Relaxed surfaces of VLi2O3 (C2/m)

Miller indices refer to the conventional cell with roughly a = 4.9 Å, b = 8.7 Å, c = 5.0 Å, beta = 107.7°. A slab's termination, or an adsorbate's site, needn't be the most stable one. Unless it was free, the lattice is the bulk crystal's, which may come from another functional.

A (131) slab (40 Li, 60 O and 20 V atoms), relaxed in r2SCAN:
120
Lattice="7.9972 0 0 3.8632 12.3627 0 0 0 22.9709" pbc="T T F"
O 2.144 0.784 7.141
O 5.709 1.039 7.11
O 8.074 6.965 7.141
O 3.643 7.22 7.11
O 7.943 3.372 7.228
O 5.876 9.553 7.228
Li 5.916 3.092 7.296
Li 3.849 9.274 7.296
Li 7.966 1.083 7.362
Li 1.938 3.206 7.368
O 1.851 5.229 7.436
Li 3.849 5.151 7.374
Li 5.899 7.264 7.362
Li 7.869 9.388 7.368
Li 9.779 11.333 7.374
O 7.782 11.41 7.436
V 4.033 1.026 7.496
O 3.866 3.01 7.457
O 5.97 5.244 7.511
V 9.963 7.208 7.496
O 9.796 9.191 7.457
O 3.903 11.425 7.511
V 7.988 5.082 7.574
V 5.921 11.263 7.574
V 5.882 5.139 9.336
V 3.815 11.32 9.336
O 4.004 1.103 9.351
Li 7.96 3.031 9.442
V 3.917 3.107 9.353
O 5.82 3.18 9.438
O 3.977 5.071 9.41
O 7.91 5.133 9.375
O 9.935 7.284 9.351
Li 5.893 9.212 9.442
V 9.847 9.288 9.353
O 3.753 9.362 9.438
O 5.843 11.315 9.375
O 9.907 11.253 9.41
Li 1.979 1.04 9.506
Li 5.975 1.031 9.517
O 7.96 0.961 9.479
O 2.091 3.087 9.523
Li 1.987 5.19 9.537
O 5.893 7.143 9.479
Li 3.908 7.212 9.516
Li 7.91 7.221 9.506
O 8.022 9.268 9.523
Li 7.917 11.372 9.537
O 5.973 5.24 11.317
O 3.906 11.422 11.317
V 7.985 0.987 11.407
O 8.125 3.002 11.444
O 3.825 3.051 11.409
V 5.918 7.169 11.407
O 6.058 9.184 11.444
O 9.755 9.232 11.409
Li 3.997 0.977 11.482
O 1.849 1.109 11.527
Li 5.977 3.134 11.489
Li 3.954 5.146 11.485
Li 7.952 5.146 11.485
Li 9.927 7.159 11.482
O 7.78 7.29 11.527
Li 3.91 9.315 11.489
Li 5.885 11.328 11.485
Li 9.884 11.328 11.485
O 6.149 1.06 11.562
V 1.989 3.124 11.564
O 4.083 7.241 11.562
V 7.92 9.305 11.564
O 1.934 5.052 11.654
O 7.864 11.234 11.654
O 7.883 1.024 13.448
Li 5.92 5.102 13.434
O 5.815 7.205 13.448
Li 3.853 11.283 13.434
O 4.154 0.931 13.533
Li 2.014 1.08 13.529
O 2.014 3.15 13.492
Li 3.999 3.08 13.454
Li 7.995 3.072 13.465
O 10.084 7.112 13.533
Li 7.944 7.262 13.529
Li 5.928 9.253 13.465
O 7.944 9.331 13.492
Li 9.929 9.261 13.455
V 6.057 1.004 13.618
O 5.97 3.009 13.62
V 2.025 5.153 13.635
O 3.93 5.221 13.561
O 7.994 5.159 13.596
V 3.99 7.185 13.618
O 3.903 9.19 13.62
O 5.927 11.34 13.596
V 7.955 11.335 13.635
O 9.861 11.403 13.561
V 7.917 5.211 15.397
V 5.849 11.392 15.397
O 6.108 1.101 15.514
V 5.941 3.085 15.475
O 1.937 5.049 15.46
O 6.056 5.063 15.535
O 4.041 7.282 15.513
V 3.874 9.266 15.475
O 3.989 11.245 15.535
O 7.867 11.23 15.46
Li 8.036 0.905 15.603
Li 2.008 3.028 15.609
Li 4.058 5.141 15.597
Li 5.969 7.086 15.603
Li 7.938 9.209 15.609
Li 9.989 11.322 15.597
O 2.031 0.74 15.743
Li 4.058 1.019 15.675
O 7.961 6.921 15.743
Li 9.988 7.2 15.675
O 7.83 3.327 15.83
O 5.763 9.509 15.83
O 4.265 3.073 15.861
O 10.195 9.254 15.861

A (10-1) slab (24 Li, 36 O and 12 V atoms), relaxed in r2SCAN:
72
Lattice="5.8422 0 0 0 8.7211 0 0 0 24.8647" pbc="T T F"
O 0.162 1.657 7.147
O 0.163 7.064 7.146
O 2.516 4.36 7.173
Li 1.427 0 7.353
Li 4.46 0 7.377
Li 4.35 2.977 7.443
Li 4.351 5.743 7.443
V 1.292 2.9 7.544
O 0.008 4.36 7.501
V 1.293 5.822 7.543
O 2.888 1.596 7.571
O 2.889 7.124 7.57
O 1.515 0 9.417
O 4.254 0 9.358
V 2.872 1.398 9.39
O 1.426 2.83 9.363
O 1.426 5.891 9.362
V 2.873 7.323 9.39
Li 5.793 1.386 9.539
Li 2.805 4.36 9.484
Li 5.74 4.36 9.47
Li 5.793 7.335 9.539
O 4.272 2.842 9.58
O 4.272 5.878 9.58
O 2.887 1.521 11.266
O 2.887 7.2 11.266
Li 1.43 -0.001 11.428
Li 4.283 0 11.431
Li 1.363 2.968 11.446
V 4.274 2.96 11.438
O 5.623 4.36 11.416
Li 1.362 5.753 11.446
V 4.274 5.76 11.438
O 2.922 4.36 11.479
O 5.713 1.539 11.582
O 5.713 7.182 11.582
O 4.295 2.821 13.282
O 4.295 5.9 13.283
O 1.243 0 13.386
O 4.384 0 13.449
Li 2.803 1.392 13.419
V 5.734 1.4 13.427
Li 2.736 4.361 13.437
Li 5.725 4.361 13.434
Li 2.803 7.329 13.418
V 5.734 7.321 13.427
O 1.278 2.84 13.599
O 1.278 5.882 13.599
O 5.736 1.519 15.284
Li 4.215 2.975 15.325
Li 4.215 5.747 15.325
O 5.736 7.203 15.284
Li 1.36 0 15.381
Li 4.267 0.001 15.395
O 2.651 4.361 15.447
O 2.74 1.53 15.502
V 1.293 2.963 15.475
O 5.754 4.361 15.507
V 1.293 5.759 15.475
O 2.74 7.191 15.502
V 2.874 1.461 17.321
O 1.277 2.764 17.294
O 1.277 5.957 17.294
V 2.872 7.26 17.321
O 4.157 0 17.364
Li 5.658 1.384 17.421
Li 5.657 7.338 17.421
Li 2.739 4.36 17.512
Li 5.548 4.36 17.488
O 1.649 0 17.691
O 4.003 2.704 17.718
O 4.003 6.017 17.719
